Relaxed structures: ScNbN2

Films of ScNbN2 with (11-20) faces were cut to different thicknesses. Each has the bulk's composition, and bare surfaces. Indices refer to the conventional cell of the ordered crystal (P63/mmc). The in-plane lattice was held at the bulk's, and all atoms relaxed.

The (11-20) surface of ScNbN2 (P63/mmc), 4.6 Å film, relaxed in r2SCAN:
24
Lattice="10.5938 0 0 0 5.3149 0 0 0 16.0506" pbc="T T F"
Sc 0 2.657 6.488
Sc 5.297 2.657 6.488
Nb 7.945 0.377 6.618
N 1.279 0.978 6.551
N 4.017 0.978 6.551
N 6.576 4.337 6.551
N 9.314 4.337 6.551
Nb 2.648 4.938 6.618
Sc 0 0 8.025
Sc 5.297 0 8.025
N 6.56 1.721 8.025
N 9.331 1.721 8.025
Nb 2.648 2.019 8.025
Nb 7.945 3.296 8.025
N 1.263 3.594 8.025
N 4.034 3.594 8.025
Nb 7.945 0.377 9.433
Nb 2.648 4.938 9.433
N 1.279 0.978 9.5
N 4.017 0.978 9.5
N 6.576 4.337 9.5
N 9.314 4.337 9.5
Sc 0 2.657 9.562
Sc 5.297 2.657 9.562

The (11-20) surface of ScNbN2 (P63/mmc), 4.6 Å film, relaxed in PBEsol:
24
Lattice="10.502 0 0 0 5.2832 0 0 0 16.0506" pbc="T T F"
Sc 0 2.642 6.501
Sc 5.251 2.642 6.501
Nb 7.877 0.42 6.629
N 1.283 0.97 6.567
N 3.968 0.97 6.567
N 6.534 4.313 6.567
N 9.219 4.313 6.567
Nb 2.626 4.863 6.629
Sc 0 0 8.025
Sc 5.251 0 8.025
N 6.51 1.708 8.025
N 9.243 1.708 8.025
Nb 2.626 1.986 8.025
Nb 7.877 3.297 8.025
N 1.259 3.575 8.025
N 3.992 3.575 8.025
Nb 7.877 0.42 9.422
Nb 2.626 4.863 9.422
N 1.283 0.97 9.483
N 3.968 0.97 9.483
Sc 0 2.642 9.55
Sc 5.251 2.642 9.55
N 6.534 4.313 9.483
N 9.219 4.313 9.483

The (11-20) surface of ScNbN2 (P63/mmc), 6.1 Å film, relaxed in r2SCAN:
32
Lattice="10.5938 0 0 0 5.3149 0 0 0 17.5758" pbc="T T F"
Sc 0 2.657 6.502
Sc 5.297 2.657 6.502
Nb 7.945 0.446 6.615
N 1.283 0.949 6.583
N 4.014 0.949 6.583
N 6.58 4.366 6.583
N 9.311 4.366 6.583
Nb 2.648 4.869 6.615
N 6.6 1.702 7.945
N 9.291 1.702 7.945
N 1.303 3.613 7.945
N 3.994 3.613 7.945
Sc 0 0 7.993
Sc 5.297 0 7.993
Nb 2.648 1.942 8.007
Nb 7.945 3.373 8.007
Nb 7.945 0.716 9.568
N 1.303 0.955 9.631
N 3.994 0.955 9.631
Sc 0 2.657 9.583
Sc 5.297 2.657 9.583
N 6.6 4.36 9.631
N 9.291 4.36 9.631
Nb 2.648 4.599 9.568
N 6.58 1.708 10.992
N 9.311 1.708 10.992
Nb 2.648 2.212 10.961
Nb 7.945 3.103 10.961
N 1.283 3.607 10.992
N 4.014 3.607 10.992
Sc 0 0 11.073
Sc 5.297 0 11.073

The (11-20) surface of ScNbN2 (P63/mmc), 6.1 Å film, relaxed in PBEsol:
32
Lattice="10.502 0 0 0 5.2832 0 0 0 17.5758" pbc="T T F"
Sc 0 2.642 6.533
Sc 5.251 2.642 6.533
Nb 7.877 0.471 6.627
N 1.282 0.947 6.593
N 3.969 0.947 6.593
N 6.533 4.336 6.593
N 9.22 4.336 6.593
Nb 2.626 4.812 6.627
Sc 0 0 7.993
Sc 5.251 0 7.993
N 6.549 1.693 7.952
N 9.204 1.693 7.952
Nb 2.626 1.924 8.014
Nb 7.877 3.359 8.014
N 1.298 3.59 7.952
N 3.953 3.59 7.952
Nb 7.877 0.717 9.562
N 1.298 0.949 9.624
N 3.953 0.949 9.624
Sc 0 2.642 9.582
Sc 5.251 2.642 9.582
N 6.549 4.335 9.624
N 9.204 4.335 9.624
Nb 2.626 4.566 9.562
Nb 2.626 2.171 10.949
Nb 7.877 3.113 10.949
Sc 0 0 11.043
Sc 5.251 0 11.043
N 6.533 1.694 10.983
N 9.22 1.694 10.983
N 1.282 3.589 10.983
N 3.969 3.589 10.983

The (11-20) surface of ScNbN2 (P63/mmc), 7.6 Å film, relaxed in r2SCAN:
40
Lattice="10.5938 0 0 0 5.3149 0 0 0 19.1011" pbc="T T F"
Sc 0 2.657 6.478
Sc 5.297 2.657 6.478
Nb 7.945 0.474 6.594
N 1.292 0.932 6.568
N 4.005 0.932 6.568
N 6.589 4.382 6.568
N 9.302 4.382 6.568
Nb 2.648 4.841 6.594
Sc 0 0 8
Sc 5.297 0 8
N 6.591 1.728 7.965
N 9.299 1.728 7.965
Nb 2.648 1.909 8.003
Nb 7.945 3.406 8.003
N 1.294 3.587 7.965
N 4.002 3.587 7.965
Nb 7.945 0.787 9.551
N 1.328 0.97 9.551
N 3.969 0.97 9.551
Sc 0 2.657 9.551
Sc 5.297 2.657 9.551
N 6.625 4.344 9.551
N 9.265 4.344 9.551
Nb 2.648 4.528 9.551
Sc 0 0 11.101
Sc 5.297 0 11.101
N 6.591 1.728 11.137
N 9.299 1.728 11.137
Nb 2.648 1.909 11.098
Nb 7.945 3.406 11.098
N 1.294 3.587 11.137
N 4.002 3.587 11.137
Nb 7.945 0.474 12.508
N 1.292 0.932 12.533
N 4.005 0.932 12.533
N 6.589 4.382 12.533
N 9.302 4.382 12.533
Nb 2.648 4.841 12.508
Sc 0 2.657 12.623
Sc 5.297 2.657 12.623

The (11-20) surface of ScNbN2 (P63/mmc), 7.6 Å film, relaxed in PBEsol:
40
Lattice="10.502 0 0 0 5.2832 0 0 0 19.1011" pbc="T T F"
Sc 0 2.642 6.521
Sc 5.251 2.642 6.521
Nb 7.877 0.507 6.616
N 1.292 0.93 6.585
N 3.959 0.93 6.585
N 6.543 4.353 6.585
N 9.21 4.353 6.585
Nb 2.626 4.776 6.616
Sc 0 0 8.007
Sc 5.251 0 8.007
N 6.539 1.716 7.977
N 9.214 1.716 7.977
Nb 2.626 1.891 8.014
Nb 7.877 3.393 8.014
N 1.288 3.567 7.977
N 3.963 3.567 7.977
Nb 7.877 0.785 9.551
N 1.325 0.955 9.551
N 3.927 0.955 9.551
Sc 0 2.642 9.551
Sc 5.251 2.642 9.551
N 6.576 4.328 9.551
N 9.178 4.328 9.551
Nb 2.626 4.498 9.551
Sc 0 0 11.094
Sc 5.251 0 11.094
N 6.539 1.716 11.124
N 9.214 1.716 11.124
Nb 2.626 1.891 11.087
Nb 7.877 3.393 11.087
N 1.288 3.567 11.124
N 3.963 3.567 11.124
Nb 7.877 0.507 12.485
N 1.292 0.93 12.516
N 3.959 0.93 12.516
N 6.543 4.353 12.516
N 9.21 4.353 12.516
Nb 2.626 4.776 12.485
Sc 0 2.642 12.58
Sc 5.251 2.642 12.58
